Relaxed structures from a DFT study of the 180° domain wall on (21-30) in wurtzite Al0.250Ga0.750N

They can include metastable forms and reference structures, such as a clean host or a free molecule. Learned potentials proposed many of the starting structures, and made any amorphous part.

The alloy with the wall at one place (27 Al, 81 Ga and 108 N atoms), relaxed in r2SCAN+rVV10:
216
Lattice="10.2605 0 0 0 8.3529 0 -0.0055 2.9836 28.0038" pbc="T T T"
N 2.721 0.221 0.336
N 7.912 0.246 0.398
Ga 4.698 0.264 0.392
Al 9.821 0.256 0.389
N 0.16 1.975 0.729
Ga 7.268 2.003 0.735
N 5.277 2.053 0.745
Ga 2.14 1.986 0.751
N 2.787 5.626 1.438
Al 4.696 5.612 1.432
N 7.855 5.611 1.426
Ga 9.831 5.633 1.44
N 0.174 7.432 1.712
Ga 2.114 7.398 1.735
N 5.295 7.366 1.738
Ga 7.236 7.395 1.736
Al 4.677 2.633 2.427
N 7.881 2.635 2.445
Ga 9.82 2.625 2.433
N 2.784 2.597 2.469
N 5.271 4.398 2.748
N 0.198 4.415 2.778
Ga 2.137 4.411 2.776
Ga 7.221 4.418 2.782
N 2.706 8.016 3.5
Ga 4.659 8.013 3.47
N 7.88 8.003 3.47
Ga 9.829 8.014 3.47
N 0.244 1.447 3.819
Al 2.142 1.436 3.82
Ga 7.226 1.436 3.823
N 5.275 1.484 3.811
Ga 4.67 5.006 4.504
N 7.869 5.01 4.518
Ga 9.819 5.019 4.509
N 2.726 5.064 4.51
N 0.222 6.811 4.846
Al 2.119 6.816 4.84
N 5.31 6.804 4.84
Ga 7.249 6.813 4.857
N 2.79 2.024 5.493
Al 4.688 2.036 5.526
Ga 9.811 2.032 5.531
N 7.862 2.005 5.565
N 0.188 3.821 5.89
Ga 2.138 3.821 5.88
N 5.273 3.797 5.909
Ga 7.229 3.811 5.9
N 2.733 7.391 6.53
Ga 4.681 7.406 6.572
N 7.857 7.443 6.593
Ga 9.812 7.404 6.574
N 0.185 0.846 6.92
Ga 2.127 0.845 6.894
Al 7.242 0.846 6.916
N 5.343 0.864 6.862
N 2.806 4.411 7.603
Al 4.698 4.416 7.604
N 7.854 4.4 7.644
Ga 9.802 4.42 7.611
Ga 2.139 6.202 7.948
N 0.19 6.207 7.957
N 5.27 6.184 7.975
Ga 7.228 6.212 7.96
N 2.76 1.435 8.628
Ga 4.704 1.445 8.612
Ga 9.792 1.442 8.64
N 7.832 1.469 8.601
N 5.347 3.254 8.947
N 0.183 3.232 8.994
Ga 2.127 3.232 8.982
Al 7.243 3.225 8.988
N 2.775 6.774 9.701
Al 4.675 6.798 9.665
N 7.884 6.81 9.685
Ga 9.824 6.799 9.69
N 0.18 8.601 10.02
Ga 2.128 8.585 10.008
N 5.289 8.553 9.986
Ga 7.238 8.609 10.008
Ga 4.693 3.833 10.69
N 7.847 3.783 10.693
Ga 9.806 3.836 10.72
N 2.74 3.866 10.713
Al 2.12 5.617 11.046
N 5.305 5.648 11.018
N 0.216 5.63 11.103
Ga 7.247 5.604 11.058
N 2.746 9.193 11.74
Ga 4.692 9.197 11.723
N 7.857 9.238 11.738
Ga 9.805 9.188 11.752
N 0.176 2.629 12.096
Ga 2.115 2.635 12.074
N 5.361 2.635 12.067
Al 7.254 2.639 12.077
N 2.741 6.2 12.732
Ga 4.682 6.206 12.771
N 7.92 6.183 12.799
Al 9.817 6.208 12.787
Ga 2.098 7.988 13.119
N 5.33 7.995 13.104
Ga 7.266 7.991 13.109
N 0.148 7.965 13.151
N 2.768 3.221 13.803
Ga 4.703 3.24 13.803
Ga 9.796 3.241 13.827
N 7.847 3.267 13.769
N 0.16 5.034 14.109
Ga 2.14 5.003 14.111
N 5.338 5.024 14.142
Al 7.256 5.015 14.114
N 2.746 8.595 14.821
Ga 4.72 8.619 14.815
N 7.923 8.626 14.798
Al 9.824 8.623 14.814
N 0.16 1.997 15.161
Ga 2.143 2.014 15.164
N 5.317 2.035 15.167
Ga 7.286 2.03 15.153
Al 5.407 5.615 15.938
N 7.322 5.604 15.909
Ga 0.26 5.635 15.95
N 2.237 5.571 15.97
Ga 2.834 7.349 16.299
N 4.815 7.34 16.272
Ga 7.953 7.372 16.282
N 9.937 7.418 16.255
Ga 0.246 2.643 16.993
N 7.368 2.613 17.011
N 2.235 2.678 16.988
Ga 5.384 2.658 16.998
Al 2.863 4.41 17.295
Ga 7.955 4.418 17.292
N 9.887 4.43 17.306
N 4.763 4.466 17.296
Ga 0.272 8.01 17.981
N 2.212 8.004 17.999
Ga 5.422 7.992 17.977
N 7.365 8.044 17.991
Ga 2.839 9.801 18.337
N 4.774 9.778 18.334
Al 7.971 9.793 18.334
N 9.861 9.792 18.346
Ga 0.305 5.014 19.03
N 2.258 4.971 19.012
Al 5.384 5.014 19.013
N 7.28 5.019 19.021
Ga 2.857 6.792 19.372
N 4.805 6.771 19.361
Ga 7.964 6.805 19.369
N 9.91 6.8 19.361
N 7.378 10.347 20.046
Ga 0.272 10.39 20.071
N 2.22 10.424 20.074
Ga 5.422 10.396 20.056
Al 2.838 3.825 20.403
N 4.741 3.846 20.355
Ga 7.974 3.821 20.385
N 9.925 3.845 20.439
Ga 0.27 7.401 21.094
N 2.214 7.404 21.093
Ga 5.422 7.401 21.091
N 7.371 7.444 21.106
Ga 2.845 9.203 21.446
N 4.785 9.197 21.43
Al 7.97 9.201 21.429
N 9.866 9.191 21.444
Al 0.297 4.416 22.122
N 2.204 4.375 22.113
Ga 5.391 4.413 22.105
N 7.331 4.418 22.11
Ga 2.834 6.196 22.478
N 4.779 6.209 22.476
Ga 7.985 6.206 22.471
N 9.939 6.161 22.464
N 7.354 9.783 23.117
Ga 0.292 9.796 23.157
N 2.247 9.802 23.201
Ga 5.4 9.794 23.168
Al 2.83 3.226 23.493
N 4.726 3.236 23.494
Ga 7.988 3.23 23.488
N 9.937 3.257 23.471
Ga 0.281 6.802 24.196
N 2.23 6.843 24.209
Ga 5.411 6.807 24.207
N 7.362 6.778 24.219
Al 2.842 8.601 24.534
N 4.735 8.591 24.539
Ga 7.978 8.592 24.518
N 9.918 8.604 24.54
Ga 0.292 3.828 25.229
N 2.244 3.795 25.205
Ga 5.404 3.829 25.222
N 7.352 3.863 25.215
Ga 2.856 5.604 25.578
N 4.792 5.625 25.625
Al 7.963 5.609 25.571
N 9.852 5.605 25.566
N 2.252 9.218 26.226
N 7.326 9.204 26.242
Ga 0.304 9.209 26.274
Ga 5.391 9.19 26.276
Al 2.838 10.973 26.552
N 4.748 10.973 26.559
Ga 7.96 10.98 26.556
N 9.945 10.993 26.612
N 7.311 6.207 27.221
Ga 0.238 6.23 27.269
N 2.208 6.224 27.277
Al 5.403 6.237 27.29
Ga 2.837 7.989 27.602
Ga 7.931 7.975 27.593
N 9.905 8.001 27.611
N 4.828 7.967 27.661
